Relaxed surfaces of Ca3Sc2Si3O12 (Ia-3d)

Miller indices refer to the conventional cell with roughly a = 12.2 Å. A slab's termination, or an adsorbate's site, needn't be the most stable one. Unless it was free, the lattice is the bulk crystal's, which may come from another functional.

A (210) slab (48 Ca, 192 O, 32 Sc and 48 Si atoms), relaxed in r2SCAN with the first 124 atoms held:
320
Lattice="12.2421 0 0 0 27.3742 0 0 0 25.9697" pbc="T T F"
O 10.301 3.069 10.964
O 0.617 8.64 11.028
O 8.062 16.756 10.964
O 5.504 22.327 11.028
O 9.798 10.362 11.188
O 8.565 24.049 11.188
O 11.123 13.035 11.285
O 7.24 26.722 11.285
O 5.504 9.521 11.469
O 0.617 23.208 11.469
Ca 3.061 2.053 11.616
Si 9.182 2.053 11.616
Si 1.53 5.475 11.616
Ca 4.591 5.475 11.616
Si 7.651 5.475 11.616
Ca 10.712 5.475 11.616
O 6.613 6.752 11.565
Ca 3.061 8.897 11.616
Si 9.182 8.897 11.616
Sc 3.061 12.318 11.616
Sc 9.182 12.318 11.616
Ca 3.061 15.74 11.616
Si 9.182 15.74 11.616
Ca 1.53 19.162 11.616
Si 4.591 19.162 11.616
Ca 7.651 19.162 11.616
Si 10.712 19.162 11.616
O 11.75 20.439 11.565
Ca 3.061 22.584 11.616
Si 9.182 22.584 11.616
Sc 3.061 26.006 11.616
Sc 9.182 26.006 11.616
O 6.613 4.198 11.667
O 11.75 17.885 11.667
O 5.504 1.429 11.764
O 0.617 15.116 11.764
O 7.24 11.602 11.948
O 11.123 25.289 11.948
O 9.798 0.588 12.044
O 8.565 14.275 12.044
O 0.617 2.31 12.204
O 5.504 15.997 12.204
Ca 0 0 12.3
Si 6.121 0 12.3
O 2.568 4.423 12.341
O 10.301 7.881 12.269
Si 0 13.687 12.3
Ca 6.121 13.687 12.3
O 3.553 18.11 12.341
O 8.062 21.568 12.269
O 1.119 12.483 12.388
O 5.002 26.17 12.388
O 0.492 6.2 12.668
O 5.629 19.887 12.668
O 8.062 8.984 12.82
O 10.301 22.671 12.82
O 2.444 0.147 12.925
O 8.689 5.526 12.893
O 3.677 13.835 12.925
O 9.674 19.213 12.893
O 8.565 2.59 13.045
Sc 0 8.212 12.985
Sc 6.121 8.212 12.985
O 9.798 16.277 13.045
Sc 0 21.899 12.985
Sc 6.121 21.899 12.985
O 4.18 7.44 13.149
O 3.553 10.899 13.077
O 1.941 21.128 13.149
O 2.568 24.586 13.077
O 11.75 10.224 13.301
O 6.613 23.912 13.301
O 11.123 3.942 13.582
O 9.674 12.002 13.628
O 7.24 17.629 13.582
O 8.689 25.689 13.628
Si 0 2.737 13.669
Ca 6.121 2.737 13.669
O 1.941 8.544 13.701
Ca 0 16.425 13.669
Si 6.121 16.425 13.669
O 4.18 22.231 13.701
O 6.738 0.428 13.766
O 11.625 14.115 13.766
O 3.677 2.15 13.926
O 2.444 15.837 13.926
O 5.002 4.822 14.022
O 1.119 18.509 14.022
O 11.625 1.309 14.206
O 6.738 14.996 14.206
O 5.629 12.227 14.302
O 0.492 25.914 14.302
Si 3.061 0.684 14.354
Ca 9.182 0.684 14.354
Sc 3.061 4.106 14.354
Sc 9.182 4.106 14.354
Si 3.061 7.528 14.354
Ca 9.182 7.528 14.354
O 5.629 9.673 14.405
Ca 1.53 10.95 14.354
Si 4.591 10.95 14.354
Ca 7.651 10.95 14.354
Si 10.712 10.95 14.354
Si 3.061 14.371 14.354
Ca 9.182 14.371 14.354
Sc 3.061 17.793 14.354
Sc 9.182 17.793 14.354
Si 3.061 21.215 14.354
Ca 9.182 21.215 14.354
O 0.492 23.36 14.405
Si 1.53 24.637 14.354
Ca 4.591 24.637 14.354
Si 7.651 24.637 14.354
Ca 10.712 24.637 14.354
O 6.738 6.904 14.501
O 11.625 20.591 14.501
O 1.119 3.39 14.685
O 5.002 17.077 14.685
O 2.444 6.063 14.781
O 3.677 19.75 14.781
O 11.625 7.785 14.941
O 6.738 21.472 14.941
O 1.941 13.356 15.006
O 4.18 27.043 15.006
O 3.547 0.099 7.633
O 2.574 13.786 7.633
O 9.937 5.391 7.713
O 6.725 12.87 7.745
O 8.426 19.078 7.713
O 11.638 26.557 7.745
O 2.494 9.056 7.754
Sc 6.011 11.125 7.752
O 3.627 22.743 7.754
Sc 0.11 24.812 7.752
O 7.255 6.785 8.05
O 11.108 20.472 8.05
O 9.562 0.984 8.128
O 4.198 11.118 8.142
O 8.801 14.671 8.128
O 1.923 24.805 8.142
O 2.492 4.939 8.224
Ca 12.15 5.289 8.187
O 3.629 18.626 8.224
Ca 6.213 18.977 8.187
O 11.591 3.224 8.445
O 6.772 16.911 8.445
O 6.734 4.066 8.523
Si 6.319 5.568 8.466
O 11.629 17.753 8.523
Si 12.044 19.255 8.466
Ca 9.4 3.295 8.57
Ca 8.963 16.982 8.57
Ca 1.704 0.085 8.731
O 0.905 7.296 8.68
Ca 4.417 13.773 8.731
O 5.216 20.983 8.68
Si 4.585 0.02 8.835
Si 10.613 -0.003 8.816
Sc 2.844 7.143 8.767
Si 3.208 9.972 8.84
Si 1.536 13.707 8.835
Si 7.751 13.684 8.816
Sc 3.277 20.83 8.767
Si 2.913 23.659 8.84
O 5.589 1.349 8.912
Sc 9.241 6.643 8.883
O 0.439 12.508 8.934
O 0.532 15.036 8.912
Sc 9.122 20.33 8.883
O 5.682 26.195 8.934
O 4.972 6.159 9.045
O 11.352 9.397 9.003
O 1.149 19.847 9.045
O 7.011 23.085 9.003
Ca 7.563 0.147 9.05
Ca 9.343 10.286 9.062
Ca 10.801 13.834 9.05
Ca 9.021 23.973 9.062
Si 2.83 3.74 9.177
Si 3.291 17.427 9.177
O 1.973 2.428 9.421
O 6.743 10.487 9.437
O 4.148 16.115 9.421
O 11.62 24.174 9.437
O 4.058 8.689 9.531
O 8.768 12.523 9.512
O 2.063 22.376 9.531
O 9.595 26.21 9.512
Si 12.106 8.108 9.632
Si 6.257 21.795 9.632
O 11.02 6.893 9.84
Ca 6.243 8.148 9.757
O 7.343 20.58 9.84
Ca 12.12 21.835 9.757
O 11.718 0.617 9.86
O 6.646 14.304 9.86
O 4.13 3.665 10.102
O 1.991 17.352 10.102
O 3.529 0.032 10.189
Sc 6.136 2.723 10.191
Sc 12.147 2.686 10.153
O 8.568 8.406 10.161
O 2.515 10.679 10.167
O 2.592 13.719 10.189
Sc 6.217 16.374 10.153
Sc 12.227 16.411 10.191
O 9.795 22.094 10.161
O 3.606 24.366 10.167
O 8.593 5.398 10.305
O 9.77 19.085 10.305
O 8.046 1.99 10.421
O 10.317 15.677 10.421
O 0.609 4.697 10.527
O 5.512 18.384 10.527
Ca 0.14 10.996 10.581
Ca 5.981 24.683 10.581
O 2.578 6.514 10.835
O 5.005 12.124 10.797
O 3.543 20.201 10.835
O 1.116 25.811 10.797
Si 6.107 10.948 10.962
Si 0.014 24.635 10.962
Ca 0.079 5.497 14.998
Si 6.106 5.471 15.031
Si 0.015 19.158 15.031
Ca 6.042 19.184 14.998
O 7.244 4.295 15.096
O 9.631 9.925 15.086
O 11.119 17.982 15.096
O 8.732 23.612 15.086
O 1.878 0.717 15.505
O 11.601 11.686 15.49
O 4.243 14.404 15.505
O 6.762 25.373 15.49
O 3.625 11.015 15.657
O 2.496 24.702 15.657
Sc 12.238 0.029 15.782
O 9.705 5.718 15.79
O 3.657 8.027 15.811
Sc 6.125 13.716 15.782
O 8.658 19.405 15.79
O 2.464 21.714 15.811
Sc 6.028 0.138 15.869
O 9.624 2.769 15.887
O 8.114 12.805 15.863
Sc 0.093 13.825 15.869
O 8.739 16.456 15.887
O 10.249 26.492 15.863
O 5.551 2.14 16.148
O 0.57 15.827 16.148
O 1.155 9.285 16.335
O 4.966 22.972 16.335
O 3.359 3.793 16.399
O 5.361 5.907 16.379
Ca 6.086 8.022 16.425
O 2.762 17.481 16.399
O 0.76 19.594 16.379
Ca 0.035 21.709 16.425
O 8.09 0.384 16.519
Si 12.208 8.177 16.454
O 10.273 14.071 16.519
Si 6.155 21.864 16.454
O 8.451 7.884 16.6
O 9.912 21.571 16.6
Ca 1.529 2.523 16.847
O 11.974 4.044 16.766
O 7.262 10.329 16.816
Si 9.424 12.787 16.784
Ca 4.592 16.21 16.847
O 6.389 17.731 16.766
O 11.102 24.016 16.816
Si 8.939 26.475 16.784
Si 10.776 2.88 17.031
Ca 3.337 5.943 16.968
Sc 9.312 9.633 17.031
Si 7.587 16.567 17.031
Ca 2.784 19.63 16.968
Sc 9.051 23.32 17.031
O 11.657 1.5 17.102
Si 8.904 6.367 17.119
O 0.434 6.74 17.148
Sc 3.027 9.712 17.073
O 6.706 15.187 17.102
Si 9.46 20.054 17.119
O 5.687 20.427 17.148
Sc 3.094 23.399 17.073
Si 4.432 2.726 17.247
Si 1.689 16.413 17.247
Ca 7.277 3.5 17.416
O 11.126 8.995 17.377
Si 5.895 10.868 17.402
O 5.518 12.384 17.397
Ca 2.834 13.069 17.382
Ca 11.086 17.187 17.416
O 7.237 22.682 17.377
Si 0.226 24.555 17.402
O 0.603 26.071 17.397
Ca 3.287 26.757 17.382
O 0.643 13.117 17.516
O 5.478 26.804 17.516
O 7.658 5.6 17.657
O 10.705 19.287 17.657
O 3.352 1.633 17.766
Ca 0.117 11.066 17.782
O 9.715 11.596 17.764
O 2.769 15.32 17.766
Ca 6.004 24.754 17.782
O 8.648 25.283 17.764
O 5.011 9.652 17.878
O 1.11 23.339 17.878
Sc 11.345 5.326 18.187
O 2.308 10.968 18.237
Sc 7.018 19.013 18.187
O 3.813 24.655 18.237
O 5.244 3.564 18.316
O 9.996 6.6 18.308
O 0.877 17.252 18.316
O 8.367 20.287 18.308
O 10.219 3.586 18.389
O 8.144 17.273 18.389

A (211) slab (36 Ca, 144 O, 24 Sc and 36 Si atoms), relaxed in r2SCAN with the first 142 atoms held:
240
Lattice="10.602 0 0 0 17.313 0 0 0 32.5343" pbc="T T F"
O 2.485 0.784 11.837
O 7.786 7.872 11.837
O 6.588 11.176 11.916
O 1.287 14.794 11.916
O 3.528 12.897 12.106
O 8.829 13.073 12.106
O 5.875 3.392 12.42
O 0.574 5.265 12.42
O 9.315 10.377 12.377
O 4.014 15.592 12.377
O 2.96 3.544 12.508
O 8.261 5.113 12.508
O 0.718 11.96 12.471
O 6.019 14.009 12.471
O 5.295 0.937 12.83
Ca 9.718 3.246 12.848
Ca 4.417 5.41 12.848
O 10.596 7.72 12.83
Si 9.718 11.903 12.848
Si 4.417 14.067 12.848
O 10.596 1.025 12.983
O 5.295 7.632 12.983
O 4.583 10.465 13.334
O 9.884 15.504 13.334
Sc 3.534 0 13.472
Sc 8.835 0 13.472
Si 6.184 2.164 13.472
Si 0.883 6.492 13.472
Sc 3.534 8.656 13.472
Sc 8.835 8.656 13.472
Si 6.184 10.821 13.472
Si 0.883 15.149 13.472
O 7.786 1.809 13.611
O 2.485 6.848 13.611
O 1.773 9.681 13.962
O 7.074 16.288 13.962
Si 2.65 3.246 14.097
Si 7.951 5.41 14.097
O 7.074 9.593 14.115
Ca 2.65 11.903 14.097
Ca 7.951 14.067 14.097
O 1.773 16.376 14.115
O 9.409 12.2 14.437
O 4.108 13.769 14.437
O 1.049 3.304 14.474
O 6.35 5.353 14.474
O 6.494 12.048 14.525
O 1.193 13.921 14.525
O 3.054 1.721 14.568
O 8.355 6.936 14.568
O 8.841 4.24 14.839
O 3.54 4.416 14.839
O 5.781 2.519 15.029
O 0.48 6.137 15.029
O 9.884 9.441 15.108
O 4.583 16.529 15.108
Ca 0.883 1.082 15.347
Ca 6.184 7.574 15.347
Si 0.883 9.739 15.347
Si 6.184 16.231 15.347
O 9.315 0.088 15.51
O 4.014 8.569 15.51
O 1.193 11.264 15.883
O 6.494 14.706 15.883
Ca 7.951 2.164 15.971
Sc 0 4.328 15.971
Sc 5.301 4.328 15.971
Ca 2.65 6.492 15.971
Ca 7.951 10.821 15.971
Sc 0 12.985 15.971
Sc 5.301 12.985 15.971
Ca 2.65 15.149 15.971
O 4.108 11.264 16.059
O 9.409 14.706 16.059
O 6.588 0.088 16.432
O 1.287 8.569 16.432
Ca 4.417 1.082 16.596
Ca 9.718 7.574 16.596
Si 4.417 9.739 16.596
Si 9.718 16.231 16.596
O 6.019 9.441 16.835
O 0.718 16.529 16.835
O 10.122 2.519 16.914
O 4.821 6.137 16.914
O 7.062 4.24 17.104
O 1.761 4.416 17.104
O 2.247 1.721 17.375
O 7.548 6.936 17.375
O 9.409 12.048 17.418
O 4.108 13.921 17.418
O 4.252 3.304 17.469
O 9.553 5.353 17.469
O 6.494 12.2 17.506
O 1.193 13.769 17.506
Si 2.65 3.246 17.846
Si 7.951 5.41 17.846
O 8.829 9.593 17.828
Ca 2.65 11.903 17.846
Ca 7.951 14.067 17.846
O 3.528 16.376 17.828
O 3.528 9.681 17.98
O 8.829 16.288 17.98
O 8.117 1.809 18.332
O 2.816 6.848 18.332
Sc 1.767 0 18.47
Sc 7.068 0 18.47
Si 9.718 2.164 18.47
Si 4.417 6.492 18.47
Sc 1.767 8.656 18.47
Sc 7.068 8.656 18.47
Si 9.718 10.821 18.47
Si 4.417 15.149 18.47
O 0.718 10.465 18.609
O 6.019 15.504 18.609
O 5.307 1.025 18.96
O 0.006 7.632 18.96
O 0.006 0.937 19.113
Ca 6.184 3.246 19.095
Ca 0.883 5.41 19.095
O 5.307 7.72 19.113
Si 6.184 11.903 19.095
Si 0.883 14.067 19.095
O 2.341 3.544 19.435
O 7.642 5.113 19.435
O 10.028 3.392 19.523
O 4.727 5.265 19.523
O 4.583 11.96 19.472
O 9.884 14.009 19.472
O 6.588 10.377 19.565
O 1.287 15.592 19.565
O 1.773 12.897 19.837
O 7.074 13.073 19.837
O 9.315 11.176 20.027
O 4.014 14.794 20.027
O 2.816 0.784 20.106
O 8.117 7.872 20.106
Si 4.417 1.082 20.345
Si 9.718 7.574 20.345
Ca 4.417 9.739 20.345
Ca 9.718 16.231 20.345
O 2.247 8.744 20.508
O 7.548 17.225 20.508
O 4.633 13.836 7.526
O 8.386 0.665 8.912
O 3.09 8.323 8.93
Si 4.665 13.676 9.051
O 5.195 12.184 9.71
Ca 9.397 16.343 9.713
Ca 4.217 9.964 9.826
O 3.102 14.016 9.751
O 5.804 14.594 9.947
O 6.013 1.019 10.213
Si 7.641 1.171 10.219
Si 2.329 7.693 10.161
O 0.692 7.933 10.198
O 0.589 17.286 10.443
O 2.58 6.086 10.547
O 5.887 8.685 10.458
Ca 2.551 16.078 10.507
Ca 7.755 9.872 10.636
O 8.067 2.69 10.722
Sc 6.638 12.98 10.928
Ca 9.733 6.661 11.01
Ca 4.334 2.07 11.092
O 0.709 2.649 11.07
Sc 7.073 4.321 11.119
Sc 1.756 4.38 11.056
O 5.969 6.008 11.08
Sc 1.909 13.117 11.083
O 8.158 0.018 11.391
O 2.878 8.685 11.459
Si 0.875 1.098 11.566
Si 6.163 7.557 11.567
Ca 6.13 16.295 11.572
Ca 0.871 9.638 11.787
Sc 3.509 4.206 20.843
O 4.713 2.604 20.856
O 7.722 2.64 20.907
O 10.067 6.077 20.926
Sc 8.804 4.328 21.037
Ca 6.28 6.643 20.952
Ca 0.848 10.938 21.025
Sc 8.81 13.024 21.005
Ca 6.107 15.177 21.018
Ca 0.797 2.082 21.063
O 2.47 5.992 21.084
Sc 3.509 12.991 21.091
O 10.119 8.766 21.427
Ca 7.958 9.776 21.379
Si 7.96 1.162 21.538
Ca 2.552 16.238 21.503
O 4.796 17.263 21.466
Si 2.724 7.554 21.582
O 9.533 0.765 21.828
O 4.31 7.811 21.915
O 2.915 11.221 21.948
O 5.79 10.318 21.998
O 10.546 12.976 22.146
O 8.068 14.653 22.065
O 0.413 15.697 22.241
O 5.35 12.957 22.334
O 2.453 3.389 22.402
O 7.65 5.496 22.43
O 2.432 14.141 22.422
O 10.088 3.529 22.546
O 7.894 11.782 22.491
O 7.058 8.07 22.846
Si 6.277 11.684 22.792
O 1.762 0.881 22.897
O 7.111 1.25 22.929
Ca 0.933 5.324 22.854
O 1.747 7.5 22.911
Si 0.835 14.205 22.858
Sc 5.478 0.364 23.304
Sc 0.181 8.545 23.31
O 6.023 15.733 23.435
Si 2.606 2.141 23.503
Sc 5.279 9.135 23.53
O 0.959 10.397 23.499
Si 7.812 6.776 23.563
Si 2.59 10.871 23.576
Si 7.563 15.103 23.617
Sc 10.212 17.155 23.563
O 9.392 7.188 23.787
O 4.111 1.703 23.904
O 3.462 9.549 23.964
O 8.592 16.225 24.124
Si 10.024 3.073 24.184
Ca 6.892 4.145 24.312
O 5.936 11.16 24.291
Ca 9.383 12.712 24.273
O 0.395 14.173 24.386
O 10.119 1.528 24.507
O 2.952 12.103 24.504
O 7.417 13.789 24.539
Ca 4.81 13.202 24.604
O 0.912 3.794 24.689
O 6.909 6.269 24.776
O 2.016 2.849 24.916
O 8.863 3.875 24.874

A (211) slab (36 Ca, 144 O, 24 Sc and 36 Si atoms), relaxed in r2SCAN with the first 142 atoms held:
240
Lattice="10.602 0 0 0 17.313 0 0 0 32.5343" pbc="T T F"
O 2.485 0.784 11.837
O 7.786 7.872 11.837
O 6.588 11.176 11.916
O 1.287 14.794 11.916
O 3.528 12.897 12.106
O 8.829 13.073 12.106
O 5.875 3.392 12.42
O 0.574 5.265 12.42
O 9.315 10.377 12.377
O 4.014 15.592 12.377
O 2.96 3.544 12.508
O 8.261 5.113 12.508
O 0.718 11.96 12.471
O 6.019 14.009 12.471
O 5.295 0.937 12.83
Ca 9.718 3.246 12.848
Ca 4.417 5.41 12.848
O 10.596 7.72 12.83
Si 9.718 11.903 12.848
Si 4.417 14.067 12.848
O 10.596 1.025 12.983
O 5.295 7.632 12.983
O 4.583 10.465 13.334
O 9.884 15.504 13.334
Sc 3.534 0 13.472
Sc 8.835 0 13.472
Si 6.184 2.164 13.472
Si 0.883 6.492 13.472
Sc 3.534 8.656 13.472
Sc 8.835 8.656 13.472
Si 6.184 10.821 13.472
Si 0.883 15.149 13.472
O 7.786 1.809 13.611
O 2.485 6.848 13.611
O 1.773 9.681 13.962
O 7.074 16.288 13.962
Si 2.65 3.246 14.097
Si 7.951 5.41 14.097
O 7.074 9.593 14.115
Ca 2.65 11.903 14.097
Ca 7.951 14.067 14.097
O 1.773 16.376 14.115
O 9.409 12.2 14.437
O 4.108 13.769 14.437
O 1.049 3.304 14.474
O 6.35 5.353 14.474
O 6.494 12.048 14.525
O 1.193 13.921 14.525
O 3.054 1.721 14.568
O 8.355 6.936 14.568
O 8.841 4.24 14.839
O 3.54 4.416 14.839
O 5.781 2.519 15.029
O 0.48 6.137 15.029
O 9.884 9.441 15.108
O 4.583 16.529 15.108
Ca 0.883 1.082 15.347
Ca 6.184 7.574 15.347
Si 0.883 9.739 15.347
Si 6.184 16.231 15.347
O 9.315 0.088 15.51
O 4.014 8.569 15.51
O 1.193 11.264 15.883
O 6.494 14.706 15.883
Ca 7.951 2.164 15.971
Sc 0 4.328 15.971
Sc 5.301 4.328 15.971
Ca 2.65 6.492 15.971
Ca 7.951 10.821 15.971
Sc 0 12.985 15.971
Sc 5.301 12.985 15.971
Ca 2.65 15.149 15.971
O 4.108 11.264 16.059
O 9.409 14.706 16.059
O 6.588 0.088 16.432
O 1.287 8.569 16.432
Ca 4.417 1.082 16.596
Ca 9.718 7.574 16.596
Si 4.417 9.739 16.596
Si 9.718 16.231 16.596
O 6.019 9.441 16.835
O 0.718 16.529 16.835
O 10.122 2.519 16.914
O 4.821 6.137 16.914
O 7.062 4.24 17.104
O 1.761 4.416 17.104
O 2.247 1.721 17.375
O 7.548 6.936 17.375
O 9.409 12.048 17.418
O 4.108 13.921 17.418
O 4.252 3.304 17.469
O 9.553 5.353 17.469
O 6.494 12.2 17.506
O 1.193 13.769 17.506
Si 2.65 3.246 17.846
Si 7.951 5.41 17.846
O 8.829 9.593 17.828
Ca 2.65 11.903 17.846
Ca 7.951 14.067 17.846
O 3.528 16.376 17.828
O 3.528 9.681 17.98
O 8.829 16.288 17.98
O 8.117 1.809 18.332
O 2.816 6.848 18.332
Sc 1.767 0 18.47
Sc 7.068 0 18.47
Si 9.718 2.164 18.47
Si 4.417 6.492 18.47
Sc 1.767 8.656 18.47
Sc 7.068 8.656 18.47
Si 9.718 10.821 18.47
Si 4.417 15.149 18.47
O 0.718 10.465 18.609
O 6.019 15.504 18.609
O 5.307 1.025 18.96
O 0.006 7.632 18.96
O 0.006 0.937 19.113
Ca 6.184 3.246 19.095
Ca 0.883 5.41 19.095
O 5.307 7.72 19.113
Si 6.184 11.903 19.095
Si 0.883 14.067 19.095
O 2.341 3.544 19.435
O 7.642 5.113 19.435
O 10.028 3.392 19.523
O 4.727 5.265 19.523
O 4.583 11.96 19.472
O 9.884 14.009 19.472
O 6.588 10.377 19.565
O 1.287 15.592 19.565
O 1.773 12.897 19.837
O 7.074 13.073 19.837
O 9.315 11.176 20.027
O 4.014 14.794 20.027
O 2.816 0.784 20.106
O 8.117 7.872 20.106
Si 4.417 1.082 20.345
Si 9.718 7.574 20.345
Ca 4.417 9.739 20.345
Ca 9.718 16.231 20.345
O 2.247 8.744 20.508
O 7.548 17.225 20.508
O 4.635 13.834 7.525
O 8.392 0.668 8.912
O 3.057 8.356 8.922
Si 4.667 13.678 9.051
O 5.194 12.185 9.712
Ca 9.399 16.345 9.714
Ca 4.214 9.969 9.831
O 3.103 14.019 9.751
O 5.806 14.594 9.946
Si 2.292 7.719 10.148
O 6.018 1.014 10.214
Si 7.644 1.172 10.217
O 0.656 7.983 10.191
O 0.59 17.288 10.443
O 2.51 6.107 10.513
O 5.886 8.687 10.458
Ca 2.552 16.083 10.508
Ca 7.755 9.872 10.638
O 8.067 2.695 10.716
Sc 6.638 12.982 10.928
Sc 1.771 4.371 11.047
Ca 9.744 6.657 11.02
Ca 4.334 2.073 11.08
O 0.702 2.651 11.071
Sc 7.058 4.316 11.117
O 5.969 6.013 11.077
Sc 1.91 13.121 11.082
O 8.162 0.021 11.391
O 2.866 8.685 11.456
Si 0.875 1.1 11.566
Si 6.163 7.559 11.567
Ca 6.131 16.3 11.572
Ca 0.869 9.649 11.796
Sc 3.509 4.206 20.843
O 4.712 2.604 20.856
O 7.722 2.64 20.907
O 10.067 6.077 20.926
Sc 8.804 4.328 21.037
Ca 6.28 6.643 20.951
Ca 0.848 10.938 21.025
Sc 8.81 13.024 21.006
Ca 6.107 15.177 21.019
Ca 0.797 2.083 21.063
O 2.47 5.992 21.084
Sc 3.509 12.991 21.091
O 10.119 8.767 21.427
Ca 7.959 9.776 21.379
Si 7.961 1.162 21.538
Ca 2.553 16.238 21.503
O 4.796 17.263 21.466
Si 2.723 7.554 21.583
O 9.533 0.766 21.828
O 4.31 7.811 21.915
O 2.916 11.22 21.948
O 5.789 10.317 21.998
O 10.545 12.976 22.146
O 8.068 14.653 22.066
O 0.413 15.697 22.241
O 5.35 12.956 22.334
O 2.452 3.389 22.402
O 7.65 5.497 22.43
O 2.432 14.141 22.422
O 10.088 3.53 22.546
O 7.893 11.783 22.491
O 7.059 8.07 22.844
Si 6.276 11.683 22.791
O 1.761 0.882 22.897
O 7.111 1.251 22.928
Ca 0.933 5.325 22.855
O 1.746 7.501 22.911
Si 0.835 14.205 22.858
Sc 5.477 0.365 23.304
Sc 0.18 8.546 23.311
O 6.024 15.735 23.435
Si 2.605 2.142 23.503
Sc 5.279 9.134 23.529
O 0.96 10.397 23.499
Si 7.812 6.776 23.563
Si 2.591 10.871 23.576
Si 7.564 15.105 23.618
Sc 10.213 17.156 23.563
O 9.392 7.189 23.787
O 4.11 1.704 23.904
O 3.463 9.548 23.964
O 8.593 16.227 24.123
Si 10.024 3.075 24.183
Ca 6.892 4.147 24.313
O 5.937 11.159 24.29
Ca 9.382 12.714 24.273
O 0.396 14.173 24.386
O 10.119 1.53 24.506
O 2.954 12.103 24.503
O 7.419 13.793 24.543
Ca 4.813 13.201 24.606
O 0.912 3.796 24.689
O 6.909 6.27 24.775
O 2.016 2.851 24.916
O 8.863 3.878 24.873
